Relaxed structures: I4/mcm CoSn2(100) on R-3 Ba2BiSbO6(0001)

2 cells of CoSn2(100) on 2 of Ba2BiSbO6(0001), with [010] along [2-1-10]; the film is strained by −3.0% and −3.6% in the plane and +2.1% along its normal. The learned potential PET-MAD placed the film on the substrate, for up to three pairs of terminations. DFT then relaxed up to 6 Å on each side of the interface, with the rest of the substrate held and the rest of the film rigid, and the same atoms of each slab alone.

The interface (16 Ba, 8 Bi, 16 Co, 48 O, 8 Sb and 32 Sn atoms), relaxed in r2SCAN+rVV10:
128
Lattice="-3.033 5.2533 0 -9.0989 -5.2533 0 0 0 46.08" pbc="T T F"
Bi -6.004 3.459 6.779
O -4.799 2.128 7.826
O -4.634 -2.328 7.895
O -2.547 -0.086 7.859
Ba -11.791 0.138 7.851
O -8.938 0.157 7.944
O -1.917 2.811 7.87
O -7.524 -2.722 8.016
Ba -6.412 -0.223 7.956
Sb -6.058 -3.494 9.015
Sb -3.047 1.725 8.959
Ba -9.156 -1.793 10.01
O -4.293 0.616 10.014
O -1.51 1.133 10.111
O -7.527 1.167 10.119
O -6.202 -1.897 10.227
O -10.37 0.749 10.211
O -3.391 3.281 10.184
Ba -6.063 3.501 10.346
Bi -12.127 -0.004 11.47
Bi -6.08 -0.02 11.496
Ba -6.066 -3.502 12.687
Ba -3.033 1.751 12.687
O -8.811 -3.36 12.772
O -10.637 -1.196 12.772
O -4.571 -1.196 12.772
O -7.849 -0.697 12.772
O -1.783 -0.697 12.772
O -5.778 1.893 12.772
Sb -9.099 -1.751 13.921
Sb -3.033 -1.751 13.921
O -10.349 -2.805 15.069
O -7.561 -2.307 15.069
O -9.387 -0.142 15.069
O -3.321 -0.142 15.069
O -7.316 2.448 15.069
O -4.528 2.947 15.069
Ba -6.066 0 15.155
Ba 0 0 15.155
Bi -6.066 -3.502 16.366
Bi -3.033 1.751 16.366
Ba -9.099 -1.751 17.577
Ba -3.033 -1.751 17.577
O -7.849 -4.199 17.662
O -5.778 -1.609 17.662
O -7.604 0.556 17.662
O -1.538 0.556 17.662
O -4.816 1.054 17.662
O -2.745 3.644 17.662
Sb -6.066 0 18.811
Sb 0 0 18.811
O -9.387 -3.644 19.959
Ba -6.066 -3.502 20.044
O -7.316 -1.054 19.959
O -10.594 -0.555 19.959
O -4.528 -0.555 19.959
O -6.354 1.609 19.959
Ba -3.033 1.751 20.044
O -4.283 4.199 19.959
Bi -9.078 -1.755 21.161
Bi -3.105 -1.771 21.296
O -7.641 -3.035 22.427
O -4.877 -2.504 22.365
O -8.867 0.116 22.547
O -1.791 2.615 22.533
Ba -3.099 5.197 22.494
Ba -6.042 0.041 22.633
O -3.072 0.09 22.819
O -4.617 2.437 22.864
Sb -6.118 -3.492 23.655
Sb -2.999 1.797 23.89
Ba -9.071 -1.828 24.48
O -6.352 -1.827 24.614
O -7.496 1.283 24.634
O -10.492 0.673 24.767
O -1.326 1.011 24.833
Ba -3.077 -1.643 24.929
O -3.026 3.587 24.852
O -4.193 0.993 25.283
Sn -11.973 0.006 26.126
Bi -7.116 0.3 26.644
Sn -4.264 1.454 27.355
Sn -5.705 -2.343 27.516
Sn -9.356 -1.612 27.685
Co -6.548 2.063 28.62
Co -11.318 -0.491 28.668
Co -4.207 3.5 28.715
Co -8.848 0.734 28.774
Sn -3.389 -0.674 29.196
Sn -8.022 -3.36 29.522
Sn -6.695 -0.335 29.688
Sn -2.168 2.354 29.679
Sn -5.176 -2.857 30.684
Sn -0.736 -0.225 30.724
Sn -4.99 1.927 30.699
Sn -9.519 -0.712 30.767
Co -2.87 0.83 31.707
Co -9.651 -3.1 31.809
Co -7.36 -1.822 31.782
Co -5.096 -0.479 31.779
Sn -7.501 -4.21 32.846
Sn -2.952 -1.583 32.846
Sn -7.262 0.62 32.846
Sn -2.712 3.247 32.846
Sn -5.744 -2.006 33.924
Sn -9.02 -1.583 33.926
Sn -1.194 0.621 33.924
Sn -4.471 1.044 33.926
Co -11.171 -0.482 34.95
Co -6.621 2.145 34.95
Co -8.898 0.834 34.952
Co -4.348 3.46 34.952
Sn -7.992 -3.371 35.998
Sn -3.442 -0.744 35.998
Sn -6.775 -0.22 35.998
Sn -2.225 2.407 35.998
Sn -5.2 -2.954 37.354
Sn -9.568 -0.639 37.355
Sn -0.65 -0.327 37.354
Sn -5.018 1.988 37.355
Co -9.657 -3.111 37.913
Co -7.383 -1.797 37.912
Co -5.108 -0.484 37.913
Co -2.833 0.83 37.912
Sn -7.711 -3.856 39.349
Sn -3.161 -1.229 39.349
Sn -7.054 0.264 39.348
Sn -2.505 2.89 39.348

The slab of R-3 Ba2BiSbO6(0001) alone (16 Ba, 8 Bi, 48 O and 8 Sb atoms), relaxed in r2SCAN+rVV10:
80
Lattice="-3.033 5.2533 0 -9.0989 -5.2533 0 0 0 33.6" pbc="T T F"
Bi -6.004 3.459 7.213
O -4.634 -2.328 8.329
O -2.547 -0.086 8.293
Ba -11.791 0.138 8.286
O -4.799 2.128 8.26
O -1.917 2.811 8.304
Ba -6.412 -0.223 8.39
O -8.938 0.157 8.378
O -7.524 -2.722 8.451
Sb -6.058 -3.494 9.45
Sb -3.047 1.725 9.394
Ba -9.156 -1.793 10.444
O -4.293 0.616 10.448
O -1.51 1.133 10.545
O -10.37 0.749 10.645
O -7.527 1.167 10.554
O -3.391 3.281 10.618
O -6.202 -1.897 10.661
Ba -6.063 3.501 10.78
Bi -12.127 -0.004 11.905
Bi -6.08 -0.02 11.93
Ba -6.066 -3.502 13.121
Ba -3.033 1.751 13.121
O -8.811 -3.36 13.207
O -10.637 -1.196 13.207
O -4.571 -1.196 13.207
O -7.849 -0.697 13.207
O -1.783 -0.697 13.207
O -5.778 1.893 13.207
Sb -9.099 -1.751 14.355
Sb -3.033 -1.751 14.355
O -10.349 -2.805 15.504
O -7.561 -2.307 15.504
O -9.387 -0.142 15.504
O -3.321 -0.142 15.504
O -7.316 2.448 15.504
O -4.528 2.947 15.504
Ba -6.066 0 15.589
Ba 0 0 15.589
Bi -6.066 -3.502 16.8
Bi -3.033 1.751 16.8
Ba -9.099 -1.751 18.011
Ba -3.033 -1.751 18.011
O -7.849 -4.199 18.096
O -5.778 -1.609 18.096
O -7.604 0.556 18.096
O -1.538 0.556 18.096
O -4.816 1.054 18.096
O -2.745 3.644 18.096
Sb -6.066 0 19.245
Sb 0 0 19.245
O -9.387 -3.644 20.393
O -7.316 -1.054 20.393
O -10.594 -0.555 20.393
O -4.528 -0.555 20.393
O -6.354 1.609 20.393
O -4.283 4.199 20.393
Ba -6.066 -3.502 20.479
Ba -3.033 1.751 20.479
Bi -9.103 -1.751 21.683
Bi -3.015 -1.73 21.662
Ba -6.063 0.002 22.831
O -2.909 0.14 22.936
O -1.742 2.745 22.949
O -7.583 -2.885 23.036
O -8.755 0.194 22.997
O -4.59 2.352 23.022
Ba -9.05 -5.214 23.144
O -4.797 -2.389 23.144
Sb -3.039 1.749 24.139
Sb -6.054 -3.483 24.196
O -1.586 0.977 25.15
Ba -2.699 -1.537 25.205
O -3.203 3.347 25.208
Ba -9.41 -1.882 25.286
O -6.533 -1.66 25.295
O -4.483 0.592 25.263
O -10.229 0.718 25.294
O -7.344 1.356 25.346
Bi -6.126 0.042 26.384

The strained slab of I4/mcm CoSn2(100) alone (16 Co and 32 Sn atoms), relaxed in r2SCAN+rVV10:
48
Lattice="-3.033 5.2533 0 -9.0989 -5.2533 0 0 0 25.6" pbc="T T F"
Sn -5.54 -2.347 6.798
Sn -9.242 -1.189 6.798
Sn -0.991 0.28 6.798
Sn -4.692 1.438 6.798
Co -11.182 -0.455 8.238
Co -8.907 0.859 8.238
Co -6.633 2.172 8.238
Co -4.358 3.485 8.238
Sn -8.057 -3.241 8.811
Sn -3.508 -0.614 8.811
Sn -6.725 -0.295 8.812
Sn -2.176 2.331 8.812
Sn -5.27 -2.814 10.161
Sn -9.512 -0.721 10.161
Sn -0.721 -0.188 10.161
Sn -4.963 1.905 10.161
Co -9.665 -3.081 11.198
Co -7.391 -1.767 11.198
Co -5.115 -0.454 11.198
Co -2.841 0.86 11.198
Sn -7.51 -4.182 12.263
Sn -2.961 -1.556 12.263
Sn -7.271 0.648 12.264
Sn -2.721 3.275 12.264
Sn -5.753 -1.978 13.342
Sn -9.029 -1.555 13.343
Sn -1.203 0.649 13.342
Sn -4.479 1.071 13.343
Co -11.18 -0.454 14.368
Co -8.906 0.861 14.37
Co -6.63 2.172 14.368
Co -4.357 3.488 14.37
Sn -8 -3.343 15.416
Sn -3.451 -0.717 15.416
Sn -6.783 -0.192 15.416
Sn -2.234 2.434 15.416
Sn -5.208 -2.926 16.772
Sn -9.576 -0.611 16.772
Sn -0.659 -0.299 16.772
Sn -5.027 2.016 16.772
Co -9.666 -3.083 17.33
Co -7.391 -1.769 17.329
Co -5.117 -0.456 17.33
Co -2.842 0.857 17.329
Sn -7.719 -3.828 18.766
Sn -3.17 -1.202 18.766
Sn -7.063 0.292 18.765
Sn -2.513 2.918 18.765
